Relaxed crystal structures

Be3P2 (Ia-3), relaxed in HSE06:
{"group": "Ia-3", "cell": {"a": 10.167}, "sites": [["P", "8a", 0, 0, 0], ["P", "24d", 0.2561, 0, 0.25], ["Be", "48e", 0.1195, 0.1297, 0.6239]]}

Rh2O3 (Ia-3), relaxed in HSE06:
{"group": "Ia-3", "cell": {"a": 9.5}, "sites": [["Rh", "8a", 0, 0, 0], ["Rh", "24d", 0.2868, 0, 0.25], ["O", "48e", 0.0939, 0.1404, 0.6361]]}

Na3GaF6 (Ia-3), relaxed in HSE06:
{"group": "Ia-3", "cell": {"a": 10.202}, "sites": [["Ga", "8a", 0, 0, 0], ["Na", "24d", 0.2882, 0, 0.25], ["F", "48e", 0.0708, 0.1209, 0.6243]]}

Na3ScF6 (Ia-3), relaxed in HSE06:
{"group": "Ia-3", "cell": {"a": 10.415}, "sites": [["Sc", "8a", 0, 0, 0], ["Na", "24d", 0.2868, 0, 0.25], ["F", "48e", 0.077, 0.1253, 0.6277]]}

Na3VF6 (Ia-3), relaxed in HSE06:
{"group": "Ia-3", "cell": {"a": 10.27}, "sites": [["V", "8a", 0, 0, 0], ["Na", "24d", 0.2873, 0, 0.25], ["F", "48e", 0.0736, 0.1227, 0.6252]]}

Na3CrF6 (Ia-3), relaxed in HSE06:
{"group": "Ia-3", "cell": {"a": 10.214}, "sites": [["Cr", "8a", 0, 0, 0], ["Na", "24d", 0.2879, 0, 0.25], ["F", "48e", 0.0721, 0.1218, 0.6241]]}

Na3CrF6 (P21/c), relaxed in HSE06:
{"group": "P2_1/c", "cell": {"a": 5.488, "b": 5.719, "c": 9.626, "beta": 124.35}, "sites": [["Na", "2a", 0, 0, 0], ["Na", "4e", 0.2262, 0.0567, 0.7438], ["Cr", "2d", 0.5, 0, 0.5], ["F", "4e", 0.1651, 0.1781, 0.448], ["F", "4e", 0.2596, 0.7246, 0.4271], ["F", "4e", 0.3942, 0.057, 0.2765]]}

Na3CrF6 (R-3), relaxed in HSE06:
{"group": "R-3", "cell": {"a": 9.239, "c": 10.931}, "sites": [["Cr", "3a", 0, 0, 0], ["Cr", "3b", 0, 0, 0.5], ["Na", "18f", 0.0402, 0.2687, 0.208], ["F", "18f", 0.0278, 0.186, 0.4044], ["F", "18f", 0.1773, 0.1515, 0.1044]]}
